Relaxed surfaces of ZrGaGe (Cmcm)

Miller indices refer to the conventional cell with roughly a = 3.9 Å, b = 14.9 Å, c = 3.8 Å. A slab's termination, or an adsorbate's site, needn't be the most stable one. Unless it was free, the lattice is the bulk crystal's, which may come from another functional.

A (010) slab with Ga2Ge2 beyond the crystal's formula (4 Ga, 4 Ge and 2 Zr atoms), relaxed in r2SCAN:
10
Lattice="3.8093 0 0 0 3.8449 0 0 0 25.324" pbc="T T F"
Ga 0.952 0 7.857
Ge 2.857 1.922 7.858
Ge 0.952 1.922 10.113
Zr 2.857 0 10.37
Ga 0.952 0 12.663
Ga 2.857 1.922 12.661
Zr 0.952 1.922 14.954
Ge 2.857 0 15.211
Ge 0.952 0 17.466
Ga 2.857 1.922 17.467

A (010) slab with Ge2 beyond the crystal's formula (4 Ga, 6 Ge and 4 Zr atoms), relaxed in r2SCAN:
14
Lattice="3.8093 0 0 0 3.8449 0 0 0 29.9477" pbc="T T F"
Ge 2.857 1.922 7.503
Ga 0.952 0 7.597
Zr 0.952 1.922 9.744
Ge 2.857 0 10.373
Ge 0.952 0 12.3
Zr 2.857 1.922 12.694
Ga 2.857 0 14.984
Ga 0.952 1.922 14.963
Zr 0.952 0 17.253
Ge 2.857 1.922 17.648
Ge 0.952 1.922 19.574
Zr 2.857 0 20.203
Ge 0.952 0 22.445
Ga 2.857 1.922 22.351

A (010) slab with Ga2Ge2 beyond the crystal's formula (4 Ga, 4 Ge and 2 Zr atoms), relaxed in r2SCAN:
10
Lattice="3.8093 0 0 0 3.8449 0 0 0 27.0152" pbc="T T F"
Ge 2.857 0 7.902
Ga 0.952 0 9.746
Ga 2.857 1.922 9.777
Zr 0.952 1.922 12.057
Ge 2.857 0 12.547
Ge 0.952 0 14.469
Zr 2.857 1.922 14.958
Ga 0.952 1.922 17.238
Ga 2.857 0 17.269
Ge 0.952 0 19.113

A (010) slab (4 Ga, 4 Ge and 4 Zr atoms), relaxed in r2SCAN:
12
Lattice="3.8093 0 0 0 3.8449 0 0 0 27.9269" pbc="T T F"
Ge 0.952 0 7.644
Zr 2.857 1.922 7.961
Ga 2.857 0 10.242
Ga 0.952 1.922 10.224
Zr 0.952 0 12.535
Ge 2.857 1.922 12.989
Ge 0.952 1.922 14.938
Zr 2.857 0 15.392
Ga 0.952 0 17.685
Ga 2.857 1.922 17.703
Zr 0.952 1.922 19.966
Ge 2.857 0 20.283

A (010) slab with Ga4 beyond the crystal's formula (12 Ga, 8 Ge and 8 Zr atoms), relaxed in r2SCAN:
28
Lattice="5.4124 0 0 0.0503 5.4122 0 0 0 29.9477" pbc="T T F"
Ga 3.772 1.657 7.63
Ga 1.063 2.393 7.613
Ga 3.059 4.372 7.613
Ga 0.35 5.108 7.63
Zr 2.036 0.677 9.747
Zr 4.767 3.383 9.748
Ge 4.742 0.677 10.367
Ge 2.061 3.383 10.365
Ge 3.396 2.036 12.297
Ge 0.726 4.73 12.297
Zr 0.69 2.023 12.697
Zr 3.432 4.742 12.697
Ga 2.036 0.677 14.957
Ga 4.742 0.677 14.99
Ga 2.061 3.383 14.99
Ga 4.767 3.383 14.958
Zr 3.407 2.036 17.25
Zr 0.715 4.73 17.25
Ge 0.701 2.024 17.65
Ge 3.421 4.742 17.65
Ge 2.036 0.677 19.582
Ge 4.767 3.383 19.58
Zr 4.742 0.677 20.2
Zr 2.061 3.383 20.201
Ga 3.034 1.666 22.335
Ga 0.325 2.402 22.318
Ga 3.798 4.364 22.318
Ga 1.088 5.099 22.335

A (010) slab with Ga2Ge2 beyond the crystal's formula (10 Ga, 10 Ge and 8 Zr atoms), relaxed in r2SCAN:
28
Lattice="3.8449 0 0 0 7.6186 0 0 0 29.9477" pbc="T T F"
Ge 1.922 0.955 7.489
Ga 0 2.821 7.605
Ga 1.922 4.757 7.594
Ga 0 6.69 7.608
Zr 1.922 2.819 9.771
Zr 1.922 6.706 9.764
Ge 0 4.762 10.28
Ge 0 0.953 10.407
Ge 0 2.862 12.289
Ge 0 6.662 12.289
Zr 1.922 0.951 12.712
Zr 1.922 4.764 12.679
Ga 0 0.948 14.992
Ga 1.922 2.861 14.956
Ga 0 4.766 14.992
Ga 1.922 6.662 14.955
Zr 0 2.859 17.236
Zr 0 6.664 17.269
Ge 1.922 0.948 17.659
Ge 1.922 4.766 17.659
Ge 1.922 2.856 19.541
Ge 1.922 6.666 19.667
Zr 0 0.991 20.177
Zr 0 4.722 20.183
Ga 1.922 0.988 22.342
Ga 1.922 4.738 22.34
Ga 0 6.671 22.354
Ge 0 2.854 22.458
